Relaxed crystal structures

La2Ni2Br (P-6m2), relaxed in r2SCAN:
{"group": "P-6m2", "cell": {"a": 4.069, "c": 8.553}, "sites": [["La", "2g", 0, 0, 0.2177], ["Ni", "1c", "1/3", "2/3", 0], ["Ni", "1e", "2/3", "1/3", 0], ["Br", "1d", "1/3", "2/3", 0.5]]}

La4Ni13Br (R-3m), relaxed in r2SCAN:
{"group": "R-3m", "cell": {"a": 4.828, "c": 47.321}, "sites": [["La", "6c", 0, 0, 0.0408], ["La", "6c", 0, 0, 0.1199], ["Ni", "6c", 0, 0, 0.2906], ["Ni", "6c", 0, 0, 0.3762], ["Ni", "9e", 0.5, 0, 0], ["Ni", "18h", 0.5001, 0.4999, 0.085], ["Br", "3b", 0, 0, 0.5]]}

La4Ni14Br (Cmmm), relaxed in r2SCAN:
{"group": "Cmmm", "cell": {"a": 4.789, "b": 34.102, "c": 3.977}, "sites": [["La", "4i", 0, 0.0641, 0], ["La", "4i", 0, 0.3126, 0], ["Ni", "4i", 0, 0.3931, 0], ["Ni", "8q", 0.2508, 0.1212, 0.5], ["Ni", "4i", 0, 0.1425, 0], ["Ni", "4j", 0, 0.1856, 0.5], ["Ni", "4i", 0, 0.2286, 0], ["Ni", "4f", 0.25, 0.25, 0.5], ["Br", "2c", 0.5, 0, 0.5]]}

La4Ni15Br (R-3m), relaxed in r2SCAN:
{"group": "R-3m", "cell": {"a": 4.912, "c": 45.623}, "sites": [["La", "6c", 0, 0, 0.0431], ["La", "6c", 0, 0, 0.1301], ["Ni", "6c", 0, 0, 0.2901], ["Ni", "6c", 0, 0, 0.3772], ["Ni", "6c", 0, 0, 0.2051], ["Ni", "9e", 0.5, 0, 0], ["Ni", "18h", 0.4991, 0.5009, 0.0867], ["Br", "3b", 0, 0, 0.5]]}

La8Ni26Br3 (P2/m), relaxed in r2SCAN:
{"group": "P2/m", "cell": {"a": 8.441, "b": 4.825, "c": 15.966, "beta": 94.09}, "sites": [["La", "2m", 0.0168, 0, 0.1223], ["La", "2n", 0.516, 0.5, 0.121], ["La", "2m", 0.0385, 0, 0.363], ["La", "2n", 0.5646, 0.5, 0.3571], ["Ni", "1b", 0, 0.5, 0], ["Ni", "1d", 0.5, 0, 0], ["Ni", "4o", 0.2497, 0.2502, 0.0005], ["Ni", "2m", 0.3471, 0, 0.1273], ["Ni", "2m", 0.6849, 0, 0.1256], ["Ni", "2n", 0.1849, 0.5, 0.1278], ["Ni", "2n", 0.8514, 0.5, 0.1259], ["Ni", "2n", 0.0337, 0.5, 0.2514], ["Ni", "2m", 0.5337, 0, 0.2491], ["Ni", "4o", 0.2844, 0.2503, 0.2531], ["Ni", "4o", 0.7835, 0.2503, 0.2499], ["Br", "1f", 0, 0.5, 0.5], ["Br", "2m", 0.6966, 0, 0.4813]]}

La4Ni13 (R-3m), relaxed in r2SCAN:
{"group": "R-3m", "cell": {"a": 4.923, "c": 37.713}, "sites": [["La", "6c", 0, 0, 0.0499], ["La", "6c", 0, 0, 0.1443], ["Ni", "6c", 0, 0, 0.2803], ["Ni", "6c", 0, 0, 0.3865], ["Ni", "9e", 0.5, 0, 0], ["Ni", "18h", 0.5004, 0.4996, 0.1058]]}

La6Ni10Br (Cmmm), relaxed in r2SCAN:
{"group": "Cmmm", "cell": {"a": 4.044, "b": 44.218, "c": 3.955}, "sites": [["La", "4i", 0, 0.0531, 0], ["La", "4i", 0, 0.3695, 0], ["La", "4i", 0, 0.21, 0], ["Ni", "4j", 0, 0.4219, 0.5], ["Ni", "4j", 0, 0.103, 0.5], ["Ni", "4j", 0, 0.1563, 0.5], ["Ni", "4j", 0, 0.3167, 0.5], ["Ni", "4j", 0, 0.2634, 0.5], ["Br", "2c", 0.5, 0, 0.5]]}

LaNi4 (R-3m), relaxed in r2SCAN:
{"group": "R-3m", "cell": {"a": 4.942, "c": 73.091}, "sites": [["La", "3a", 0, 0, 0], ["La", "6c", 0, 0, 0.0535], ["La", "6c", 0, 0, 0.1062], ["La", "6c", 0, 0, 0.1551], ["Ni", "6c", 0, 0, 0.3333], ["Ni", "6c", 0, 0, 0.2791], ["Ni", "6c", 0, 0, 0.3875], ["Ni", "6c", 0, 0, 0.2248], ["Ni", "6c", 0, 0, 0.4419], ["Ni", "18h", 0.5, 0.5, 0.027], ["Ni", "18h", 0.4999, 0.5001, 0.0811], ["Ni", "18h", 0.5004, 0.4996, 0.1354]]}

LaNi4 (R-3m), relaxed in PBEsol:
{"group": "R-3m", "cell": {"a": 4.904, "c": 72.341}, "sites": [["La", "3a", 0, 0, 0], ["La", "6c", 0, 0, 0.0537], ["La", "6c", 0, 0, 0.1065], ["La", "6c", 0, 0, 0.1557], ["Ni", "6c", 0, 0, 0.3333], ["Ni", "6c", 0, 0, 0.2789], ["Ni", "6c", 0, 0, 0.3878], ["Ni", "6c", 0, 0, 0.2243], ["Ni", "6c", 0, 0, 0.4425], ["Ni", "18h", 0.5, 0.5, 0.0272], ["Ni", "18h", 0.5, 0.5, 0.0815], ["Ni", "18h", 0.5004, 0.4996, 0.1362]]}

La9Ni38 (R-3m), relaxed in r2SCAN:
{"group": "R-3m", "cell": {"a": 4.947, "c": 96.721}, "sites": [["La", "3a", 0, 0, 0], ["La", "6c", 0, 0, 0.0407], ["La", "6c", 0, 0, 0.0812], ["La", "6c", 0, 0, 0.121], ["La", "6c", 0, 0, 0.1579], ["Ni", "6c", 0, 0, 0.3333], ["Ni", "6c", 0, 0, 0.2925], ["Ni", "6c", 0, 0, 0.3741], ["Ni", "6c", 0, 0, 0.2516], ["Ni", "6c", 0, 0, 0.415], ["Ni", "6c", 0, 0, 0.2106], ["Ni", "6c", 0, 0, 0.4561], ["Ni", "18h", 0.5, 0.5, 0.0204], ["Ni", "18h", 0.5, 0.5, 0.0612], ["Ni", "18h", 0.4999, 0.5001, 0.1021], ["Ni", "18h", 0.5005, 0.4995, 0.1431]]}
